Relaxed structures: Fm-3m CsF(110) on Ia-3 Lu2O3(110)

6 cells of CsF(110) on 2 of Lu2O3(110), with [1-1-1] along [001]; the film is strained by −0.7% and −0.7% in the plane and +0.7% along its normal. The learned potential PET-MAD placed the film on the substrate, for up to three pairs of terminations. DFT then relaxed up to 6 Å on each side of the interface, with the rest of the substrate held and the rest of the film rigid, and the same atoms of each slab alone.

The interface (54 Cs, 54 F, 80 Lu and 120 O atoms), relaxed in r2SCAN+rVV10:
308
Lattice="5.9118 8.3605 0 -11.8235 8.3605 0 0 0 50.4" pbc="T T F"
O 0.826 4.126 7.064
O -8.106 10.649 7.147
O 0.762 10.649 7.147
O -2.13 12.486 7.064
O -2.43 5.718 7.286
O -6.493 6.754 7.305
O 2.374 6.754 7.305
Lu -7.642 8.573 7.294
Lu 1.225 8.573 7.294
O -5.386 14.079 7.286
Lu 1.488 2.146 7.468
Lu -4.407 6.322 7.505
Lu 4.46 6.322 7.505
Lu -1.467 10.507 7.468
Lu -1.201 4.028 7.646
Lu -4.157 12.388 7.646
O -0.664 1.874 7.655
O -9.637 8.367 7.687
O -0.769 8.367 7.687
O -3.62 10.235 7.655
Lu -7.2 5.172 8.736
Lu 1.668 5.172 8.736
O -4.957 5.049 9.047
O -3.788 7.588 9.018
O 5.08 7.588 9.018
O -7.913 13.41 9.047
Lu -1.661 7.018 9.065
O -6.746 9.131 9.075
O 2.121 9.131 9.075
Lu -4.617 15.379 9.065
Lu -7.57 11.251 9.151
Lu 1.298 11.251 9.151
O 1.997 2.998 9.346
O -2.498 3.281 9.313
O -0.438 5.22 9.302
O -0.959 11.359 9.346
O -5.454 11.641 9.313
O -3.393 13.58 9.302
Lu -1.642 1.225 9.41
Lu -4.598 9.585 9.41
O -6.9 6.208 10.744
O 1.968 6.208 10.744
O -9.585 8.261 10.666
O -0.718 8.261 10.666
Lu -4.64 6.411 10.793
Lu 4.228 6.411 10.793
O -0.435 2.232 10.938
O -3.391 10.593 10.938
Lu -1.466 4.191 11.01
Lu -7.395 8.357 11.025
Lu 1.472 8.357 11.025
Lu -4.421 12.552 11.01
O -2.509 6.129 11.085
O -5.465 14.489 11.085
Lu -10.138 10.319 11.238
Lu -1.271 10.319 11.238
O -7.888 10.516 11.244
O 0.979 10.516 11.244
O -5.194 8.432 11.35
O 3.674 8.432 11.35
Lu -10.15 7.177 12.596
Lu -1.282 7.177 12.596
O -2.507 3.132 12.672
O -4.941 5.407 12.68
O -5.463 11.492 12.672
O -7.896 13.767 12.68
Lu -1.282 1.322 12.836
O -0.449 5.082 12.757
Lu -7.194 5.503 12.836
Lu 1.674 5.503 12.836
Lu -4.238 9.683 12.836
O -3.405 13.442 12.757
O 1.985 3.361 12.915
O -0.971 11.721 12.915
O -8.035 7.595 12.992
O 0.832 7.595 12.992
O -10.991 9.131 13
O -2.123 9.131 13
Lu -4.63 3.274 13.076
Lu -7.586 11.634 13.076
O -5.079 8.356 14.326
O 3.788 8.356 14.326
Lu -1.674 4.319 14.406
O -2.252 6.504 14.411
Lu -4.63 12.679 14.406
O -5.208 14.865 14.411
Lu 1.478 2.09 14.646
Lu -4.434 6.27 14.646
Lu 4.434 6.27 14.646
O -8.164 10.13 14.561
O 0.703 10.13 14.561
Lu -1.478 10.451 14.646
O -0.704 2.41 14.731
O -3.659 10.771 14.731
O -6.615 6.037 14.881
O 2.252 6.037 14.881
Lu -7.194 8.222 14.886
Lu 1.674 8.222 14.886
O -3.788 4.185 14.966
O -6.744 12.545 14.966
Lu -1.282 0.906 16.216
Lu -4.238 9.267 16.216
O 2.123 3.41 16.292
O -0.832 4.946 16.3
O -0.832 11.77 16.292
O -3.788 13.306 16.3
O -10.852 9.18 16.377
O -1.985 9.18 16.377
Lu -1.674 7.038 16.456
O -8.419 7.459 16.535
O 0.449 7.459 16.535
Lu -7.586 11.219 16.456
Lu 1.282 11.219 16.456
Lu -4.63 15.399 16.456
O -3.927 7.134 16.612
O 4.941 7.134 16.612
O -6.361 9.409 16.62
O 2.507 9.409 16.62
Lu -7.586 5.364 16.696
Lu 1.282 5.364 16.696
O -3.659 4.094 17.946
O -6.615 12.454 17.946
O -0.971 2.046 18.031
Lu 1.282 2.229 18.026
O -3.927 10.406 18.031
Lu -1.674 10.589 18.026
O -6.361 6.411 18.181
O 2.507 6.411 18.181
Lu -1.478 4.18 18.266
Lu -7.39 8.361 18.266
Lu 1.478 8.361 18.266
Lu -4.434 12.541 18.266
O -8.419 10.31 18.351
O 0.449 10.31 18.351
Lu -4.238 6.132 18.506
O -1.985 6.315 18.501
Lu -7.194 14.492 18.506
O -4.941 14.675 18.501
O 0.704 4.267 18.586
O -2.252 12.627 18.586
Lu -7.171 11.372 19.796
Lu -4.238 3.001 19.853
O -8.432 7.304 19.912
O 0.44 7.315 19.91
O -10.839 9.572 19.919
O -1.993 9.598 19.921
Lu -1.281 1.323 20.039
O -6.354 9.26 19.987
O 2.514 9.258 20.008
Lu -7.182 5.489 20.08
Lu 1.673 5.494 20.091
O 4.94 7.548 20.134
O -3.919 7.557 20.142
Lu -4.239 9.702 20.08
O -2.107 3.42 20.232
O -5.07 4.964 20.231
Lu -1.691 7.489 20.244
O -8.044 13.312 20.217
O -5.064 11.797 20.257
Lu -4.654 15.804 20.292
O -8.197 10.638 21.531
O 0.866 4.152 21.632
Lu -7.59 8.456 21.613
O 0.659 10.629 21.615
O -2.098 12.529 21.579
O -2.244 5.957 21.739
Lu 1.279 8.486 21.66
O -5.25 14.315 21.799
Lu -4.475 6.269 21.946
Lu 4.374 6.287 21.92
Lu -10.349 10.444 21.902
Lu -1.5 10.479 21.91
O -6.604 6.601 21.96
O 2.203 6.569 21.983
O -0.674 1.844 22.07
O -3.685 10.217 22.143
Lu -1.288 4.02 22.159
O -0.841 8.363 22.238
Lu -4.226 12.429 22.23
O -9.7 8.366 22.26
O -4.957 4.845 23.377
Lu -1.703 6.962 23.425
Lu -7.586 11.211 23.418
O -7.968 13.245 23.389
Lu -7.103 5.043 23.462
Lu 1.683 5.029 23.495
O -6.775 9.147 23.496
O -2.551 3.154 23.585
O -3.677 7.625 23.608
O 5.064 7.567 23.553
O 2.097 9.074 23.561
Lu -4.685 15.4 23.565
Lu 4.142 9.495 23.7
Lu 1.219 11.16 23.663
O -3.329 13.798 23.744
Lu -4.768 9.498 23.832
O -5.466 11.577 23.795
O -0.463 5.345 23.86
O -9.715 11.205 23.887
O -1.047 11.249 23.873
F -6.849 5.834 25.476
F -1.078 1.526 25.639
F 1.885 5.577 25.622
F -4.621 15.642 25.719
F 1.148 10.924 25.834
F -4.504 9.515 25.95
Cs -7.091 13.795 25.907
Cs -7.926 8.433 26.035
Cs -1.585 9.407 26.026
Cs -2.378 4.364 26.093
Cs -3.221 12.934 26.366
Cs 1.214 2.787 26.62
Cs 2.589 8.588 26.554
Cs -5.129 6.72 27.834
F -8.094 10.807 28.023
F -2.19 6.82 28.068
Cs 0.601 6.284 28.338
F -2.537 2.588 28.446
F -8.159 6.745 28.417
F 3.701 6.718 28.439
Cs -5.301 10.765 28.44
F -2.321 10.904 28.367
Cs -5.186 15.496 28.548
Cs 0.575 11.117 28.595
F 0.694 8.684 30.137
F -5.205 8.744 30.349
Cs -8.198 12.935 30.333
F -5.208 13.067 30.26
Cs -2.22 4.655 30.412
F -5.173 4.852 30.395
Cs -2.268 8.747 30.354
Cs -8.163 8.902 30.404
Cs 3.685 8.893 30.438
Cs -2.263 13.083 30.448
F 0.71 4.693 30.54
F -11.076 8.89 30.614
F -2.245 2.592 32.543
Cs 0.711 2.592 32.543
F -8.157 6.772 32.543
Cs -5.201 6.772 32.543
F -2.245 6.772 32.543
Cs 0.711 6.772 32.543
F 3.666 6.772 32.543
F -8.157 10.953 32.543
Cs -5.201 10.953 32.543
F -2.245 10.953 32.543
Cs 0.711 10.953 32.543
Cs -5.201 15.133 32.543
F -5.201 4.682 34.662
Cs -2.245 4.682 34.662
F 0.711 4.682 34.662
F -11.113 8.862 34.662
Cs -8.157 8.862 34.662
F -5.201 8.862 34.662
Cs -2.245 8.862 34.662
F 0.71 8.862 34.662
Cs 3.666 8.862 34.662
Cs -8.157 13.043 34.662
F -5.201 13.043 34.662
Cs -2.245 13.043 34.662
F -2.245 2.592 36.781
Cs 0.711 2.592 36.781
F -8.157 6.772 36.781
Cs -5.201 6.772 36.781
F -2.245 6.772 36.781
Cs 0.711 6.772 36.781
F 3.666 6.772 36.781
F -8.157 10.953 36.781
Cs -5.201 10.953 36.781
F -2.245 10.953 36.781
Cs 0.711 10.953 36.781
Cs -5.201 15.133 36.781
F -5.215 4.685 38.875
Cs -2.259 4.679 38.931
F 0.697 4.685 38.875
F -11.126 8.866 38.875
Cs -8.171 8.859 38.931
F -5.215 8.866 38.875
Cs -2.259 8.859 38.931
F 0.697 8.866 38.875
Cs 3.653 8.859 38.931
Cs -8.171 13.04 38.931
F -5.215 13.046 38.875
Cs -2.259 13.04 38.931
Cs 0.717 2.597 41.037
Cs -5.195 6.777 41.037
Cs 0.717 6.777 41.037
Cs -5.195 10.958 41.037
Cs 0.717 10.958 41.037
Cs -5.195 15.138 41.037
F -2.247 2.589 41.189
F -8.159 6.769 41.189
F -2.247 6.769 41.189
F 3.664 6.769 41.189
F -8.159 10.949 41.189
F -2.247 10.949 41.189
F -5.205 4.691 42.971
F 0.707 4.691 42.971
F -11.117 8.872 42.971
F -5.205 8.872 42.971
F 0.707 8.872 42.971
F -5.205 13.052 42.971
Cs -2.245 4.678 43.173
Cs -8.157 8.858 43.173
Cs -2.245 8.858 43.173
Cs 3.666 8.858 43.173
Cs -8.157 13.038 43.173
Cs -2.245 13.038 43.173

The strained slab of Fm-3m CsF(110) alone (54 Cs and 54 F atoms), relaxed in r2SCAN+rVV10:
108
Lattice="5.9118 8.3605 0 -11.8235 8.3605 0 0 0 30.24" pbc="T T F"
Cs -2.238 4.739 6.659
Cs -8.149 8.918 6.663
Cs -2.24 8.916 6.664
Cs 3.674 8.917 6.663
Cs -8.151 13.098 6.659
Cs -2.234 13.098 6.659
F -5.192 4.743 6.822
F 0.716 4.742 6.821
F -11.108 8.922 6.826
F -5.196 8.919 6.828
F 0.716 8.92 6.825
F -5.194 13.102 6.818
F -2.235 2.649 8.625
F -8.148 6.827 8.626
F -2.236 6.827 8.629
F 3.675 6.825 8.627
F -8.147 11.01 8.627
F -2.235 11.009 8.626
Cs 0.721 2.653 8.766
Cs -5.192 6.829 8.77
Cs 0.721 6.829 8.767
Cs -5.189 11.014 8.764
Cs 0.721 11.011 8.764
Cs -5.191 15.188 8.763
F -5.188 4.739 10.941
Cs -2.231 4.738 10.879
F 0.723 4.74 10.941
F -11.097 8.92 10.938
Cs -8.142 8.919 10.877
F -5.186 8.923 10.939
Cs -2.229 8.92 10.88
F 0.726 8.921 10.939
Cs 3.683 8.918 10.88
Cs -8.143 13.097 10.882
F -5.188 13.101 10.941
Cs -2.231 13.098 10.882
F -2.226 2.649 13.019
Cs 0.73 2.649 13.019
F -8.138 6.83 13.019
Cs -5.182 6.83 13.019
F -2.226 6.83 13.019
Cs 0.73 6.83 13.019
F 3.686 6.83 13.019
F -8.138 11.01 13.019
Cs -5.182 11.01 13.019
F -2.226 11.01 13.019
Cs 0.73 11.01 13.019
Cs -5.182 15.19 13.019
F -5.182 4.739 15.138
Cs -2.226 4.739 15.138
F 0.73 4.739 15.138
F -11.094 8.92 15.138
Cs -8.138 8.92 15.138
F -5.182 8.92 15.138
Cs -2.226 8.92 15.138
F 0.73 8.92 15.138
Cs 3.686 8.92 15.138
Cs -8.138 13.1 15.138
F -5.182 13.1 15.138
Cs -2.226 13.1 15.138
F -2.226 2.649 17.257
Cs 0.73 2.649 17.257
F -8.138 6.83 17.257
Cs -5.182 6.83 17.257
F -2.226 6.83 17.257
Cs 0.73 6.83 17.257
F 3.686 6.83 17.257
F -8.138 11.01 17.257
Cs -5.182 11.01 17.257
F -2.226 11.01 17.257
Cs 0.73 11.01 17.257
Cs -5.182 15.19 17.257
F -5.195 4.743 19.35
Cs -2.24 4.737 19.407
F 0.717 4.743 19.35
F -11.107 8.923 19.35
Cs -8.151 8.917 19.407
F -5.195 8.923 19.35
Cs -2.24 8.917 19.407
F 0.717 8.923 19.35
Cs 3.672 8.917 19.407
Cs -8.151 13.097 19.407
F -5.195 13.103 19.35
Cs -2.24 13.097 19.407
Cs 0.736 2.655 21.513
Cs -5.176 6.835 21.513
Cs 0.736 6.835 21.513
Cs -5.176 11.015 21.513
Cs 0.736 11.015 21.513
Cs -5.176 15.195 21.513
F -2.228 2.646 21.665
F -8.14 6.826 21.665
F -2.228 6.826 21.665
F 3.684 6.826 21.665
F -8.14 11.007 21.665
F -2.228 11.007 21.665
F -5.185 4.749 23.446
F 0.726 4.749 23.446
F -11.097 8.929 23.446
F -5.185 8.929 23.446
F 0.726 8.929 23.446
F -5.185 13.109 23.446
Cs -2.226 4.735 23.649
Cs -8.138 8.915 23.649
Cs -2.226 8.915 23.649
Cs 3.686 8.915 23.649
Cs -8.138 13.096 23.649
Cs -2.226 13.096 23.649

The interface (54 Cs, 54 F, 80 Lu and 120 O atoms), relaxed in r2SCAN+rVV10:
308
Lattice="5.9118 8.3605 0 -11.8235 8.3605 0 0 0 50.4" pbc="T T F"
O -3.636 7.742 7.127
O 5.231 7.742 7.127
O -6.857 9.109 7.126
O 2.011 9.109 7.126
Lu 1.667 4.94 7.199
O -5.064 4.956 7.204
O -8.02 13.316 7.204
Lu -1.288 13.3 7.199
O -0.438 5.33 7.294
O -3.394 13.69 7.294
Lu -1.708 7.018 7.412
Lu -7.609 11.172 7.391
Lu 1.258 11.172 7.391
Lu -4.664 15.379 7.412
O 1.951 2.932 7.468
O -2.59 3.157 7.519
O -1.005 11.293 7.468
O -5.546 11.518 7.519
Lu -4.771 9.493 7.572
Lu 4.097 9.493 7.572
Lu -4.627 6.384 8.705
Lu 4.241 6.384 8.705
O -9.61 8.266 8.736
O -0.742 8.266 8.736
O -6.918 6.172 8.866
O 1.949 6.173 8.866
O -0.464 2.188 9.021
Lu -1.437 4.136 8.957
Lu -7.423 8.334 9.04
Lu 1.444 8.334 9.04
O -3.42 10.548 9.021
Lu -4.393 12.496 8.957
O -2.495 6.112 9.134
O -5.451 14.472 9.134
Lu -10.188 10.306 9.338
Lu -1.321 10.306 9.338
O -5.255 8.445 9.397
O 3.612 8.445 9.397
O -7.92 10.463 9.381
O 0.948 10.463 9.381
O -2.499 3.146 10.747
O -4.913 5.439 10.719
Lu -1.287 7.152 10.698
O -5.455 11.506 10.747
O -7.869 13.799 10.719
Lu -4.243 15.513 10.698
O -0.446 5.077 10.84
O -3.402 13.438 10.84
Lu -1.303 1.327 10.91
Lu -7.19 5.506 10.932
Lu 1.678 5.506 10.932
Lu -4.259 9.687 10.91
O 1.973 3.367 11
O -0.983 11.727 11
Lu -4.619 3.291 11.147
O -8.06 7.6 11.083
O 0.807 7.6 11.083
O -11.003 9.106 11.096
O -2.136 9.106 11.096
Lu -7.575 11.652 11.147
O -5.079 8.356 12.421
O 3.788 8.356 12.421
Lu -1.674 4.319 12.501
O -2.252 6.504 12.506
Lu -4.63 12.679 12.501
O -5.208 14.865 12.506
Lu 1.478 2.09 12.741
Lu -4.434 6.27 12.741
Lu 4.434 6.27 12.741
O -8.164 10.13 12.656
O 0.703 10.13 12.656
Lu -1.478 10.451 12.741
O -0.704 2.41 12.826
O -3.659 10.771 12.826
O -6.615 6.037 12.976
O 2.252 6.037 12.976
Lu -7.194 8.222 12.981
Lu 1.674 8.222 12.981
O -3.788 4.185 13.061
O -6.744 12.545 13.061
Lu -1.282 0.906 14.311
Lu -4.238 9.267 14.311
O 2.123 3.41 14.387
O -0.832 4.946 14.395
O -0.832 11.77 14.387
O -3.788 13.306 14.395
O -10.852 9.18 14.472
O -1.985 9.18 14.472
Lu -1.674 7.038 14.551
O -8.419 7.459 14.63
O 0.449 7.459 14.63
Lu -7.586 11.219 14.551
Lu 1.282 11.219 14.551
Lu -4.63 15.399 14.551
O -3.927 7.134 14.707
O 4.941 7.134 14.707
O -6.361 9.409 14.715
O 2.507 9.409 14.715
Lu -7.586 5.364 14.791
Lu 1.282 5.364 14.791
O -3.659 4.094 16.041
O -6.615 12.454 16.041
O -0.971 2.046 16.126
Lu 1.282 2.229 16.121
O -3.927 10.406 16.126
Lu -1.674 10.589 16.121
O -6.361 6.411 16.276
O 2.507 6.411 16.276
Lu -1.478 4.18 16.361
Lu -7.39 8.361 16.361
Lu 1.478 8.361 16.361
O -8.419 10.31 16.446
O 0.449 10.31 16.446
Lu -4.434 12.541 16.361
Lu -4.238 6.132 16.601
O -1.985 6.315 16.596
Lu -7.194 14.492 16.601
O -4.941 14.675 16.596
O 0.704 4.267 16.681
O -2.252 12.627 16.681
Lu -4.238 2.997 17.931
Lu -7.194 11.357 17.931
O -8.419 7.312 18.007
O 0.449 7.312 18.007
O -10.852 9.587 18.015
O -1.985 9.587 18.015
O -6.361 9.262 18.092
O 2.507 9.262 18.092
Lu -1.282 1.322 18.171
Lu -7.194 5.503 18.171
Lu 1.674 5.503 18.171
O -3.927 7.541 18.25
O 4.941 7.541 18.25
Lu -4.238 9.683 18.171
O -2.123 3.414 18.327
O -5.079 4.951 18.335
O -5.079 11.775 18.327
O -8.035 13.311 18.335
Lu -10.542 7.454 18.411
Lu -1.674 7.454 18.411
O -2.118 12.533 19.637
O 0.822 4.187 19.667
Lu -7.594 8.509 19.747
Lu 1.27 8.499 19.709
O -8.17 10.677 19.725
O 0.682 10.679 19.725
O -2.241 5.952 19.908
Lu -4.42 6.272 19.931
O -5.226 14.326 19.915
Lu 1.479 2.092 19.98
Lu 4.423 6.282 20.02
O -6.605 6.6 20.04
Lu -1.492 10.437 19.977
O 2.242 6.599 20.059
Lu -4.213 12.419 20.134
O -0.703 1.853 20.226
Lu -1.268 4.035 20.206
O -3.663 10.225 20.219
O -9.719 8.36 20.32
O -0.837 8.356 20.328
Lu -7.158 5.11 21.536
O -4.948 4.991 21.607
Lu 1.692 5.111 21.582
O -3.8 7.615 21.587
O -6.728 9.14 21.617
O 2.152 9.164 21.561
O 5.046 7.586 21.722
O -7.918 13.387 21.737
Lu -7.574 11.242 21.789
Lu 1.259 11.235 21.769
O -5.424 11.651 21.803
O 2.039 2.97 21.911
O -2.513 3.249 21.874
Lu -1.68 7.025 21.884
O -0.992 11.321 21.928
O -3.391 13.628 21.89
Lu -4.684 15.434 21.871
O -0.463 5.215 21.992
Lu -1.603 1.196 22.14
Lu -4.63 9.547 22.11
Lu -4.651 6.493 23.162
O -6.838 6.212 23.319
O 1.942 6.314 23.325
O -9.63 8.314 23.322
Lu -4.391 12.567 23.292
O -0.749 8.305 23.357
Lu 1.494 8.405 23.359
O -0.313 2.336 23.482
Lu -1.552 4.151 23.47
Lu 4.138 6.47 23.481
O -2.684 5.926 23.551
Lu -7.403 8.304 23.576
O -3.413 10.704 23.566
O -5.581 14.226 23.613
Lu -9.984 10.303 23.754
Lu -1.28 10.283 23.761
O -7.832 10.512 23.777
O 0.9 10.495 23.767
O -5.249 8.402 23.869
O 3.539 8.523 23.92
F -1.959 3.917 25.56
F 4.164 6.178 25.638
F -7.695 8.06 25.701
F -1.407 10.76 25.842
Cs -0.323 6.444 25.858
F -10.012 10.457 25.872
Cs -5.52 10.339 25.952
Cs -0.867 1.482 26.126
Cs -4.687 15.141 26.074
Cs -5.502 6.369 26.409
Cs 1.365 10.772 26.501
F -2.886 6.573 26.979
Cs -8.55 12.419 27.383
F -5.246 12.671 27.943
F 0.5 8.465 28.093
F 0.615 4.598 28.227
Cs 3.257 7.748 28.233
Cs -2.4 8.862 28.191
Cs -2.388 12.65 28.212
F -5.496 8.624 28.292
F -5.413 4.325 28.446
F -11.481 8.376 28.357
Cs -8.461 8.69 28.356
Cs -2.263 4.441 28.526
F -2.511 1.902 30.01
Cs 0.471 2.268 30.242
F -8.357 6.432 30.191
F -8.401 10.719 30.276
Cs -5.477 10.727 30.302
Cs -5.434 14.689 30.318
Cs -5.359 6.521 30.367
Cs 0.497 6.452 30.4
Cs 0.526 10.562 30.396
F -2.482 10.768 30.37
F 3.466 6.356 30.506
F -2.42 6.522 30.478
F -5.421 4.364 32.474
Cs -2.466 4.364 32.474
F 0.49 4.364 32.474
F -11.333 8.545 32.474
Cs -8.377 8.545 32.474
F -5.421 8.545 32.474
Cs -2.466 8.545 32.474
F 0.49 8.545 32.474
Cs 3.446 8.545 32.474
Cs -8.377 12.725 32.474
F -5.422 12.725 32.474
Cs -2.466 12.725 32.474
F -2.466 2.274 34.593
Cs 0.49 2.274 34.593
F -8.377 6.455 34.593
Cs -5.421 6.455 34.593
F -2.466 6.455 34.593
Cs 0.49 6.455 34.593
F 3.446 6.455 34.593
F -8.377 10.635 34.593
Cs -5.421 10.635 34.593
F -2.466 10.635 34.593
Cs 0.49 10.635 34.593
Cs -5.421 14.815 34.593
F -5.421 4.364 36.713
Cs -2.466 4.364 36.713
F 0.49 4.364 36.713
F -11.333 8.545 36.713
Cs -8.377 8.545 36.713
F -5.421 8.545 36.713
Cs -2.466 8.545 36.713
F 0.49 8.545 36.713
Cs 3.446 8.545 36.713
Cs -8.377 12.725 36.713
F -5.422 12.725 36.713
Cs -2.466 12.725 36.713
F -2.479 2.278 38.806
F -8.391 6.458 38.806
F -2.479 6.458 38.806
F 3.433 6.458 38.806
F -8.391 10.638 38.806
F -2.479 10.638 38.806
Cs 0.477 2.271 38.863
Cs -5.435 6.452 38.863
Cs 0.476 6.452 38.863
Cs -5.435 10.632 38.863
Cs 0.476 10.632 38.863
Cs -5.435 14.812 38.863
Cs -2.459 4.37 40.968
Cs -8.371 8.55 40.968
Cs -2.459 8.55 40.968
Cs 3.452 8.55 40.968
Cs -8.371 12.73 40.968
Cs -2.459 12.73 40.968
F -5.423 4.361 41.12
F 0.488 4.361 41.12
F -11.335 8.541 41.12
F -5.423 8.541 41.12
F 0.488 8.541 41.12
F -5.423 12.722 41.12
F -2.469 2.284 42.902
F -8.381 6.464 42.902
F -2.469 6.464 42.902
F 3.443 6.464 42.902
F -8.381 10.644 42.902
F -2.469 10.644 42.902
Cs 0.49 2.27 43.104
Cs -5.422 6.45 43.104
Cs 0.49 6.45 43.104
Cs -5.421 10.631 43.104
Cs 0.49 10.631 43.104
Cs -5.421 14.811 43.104
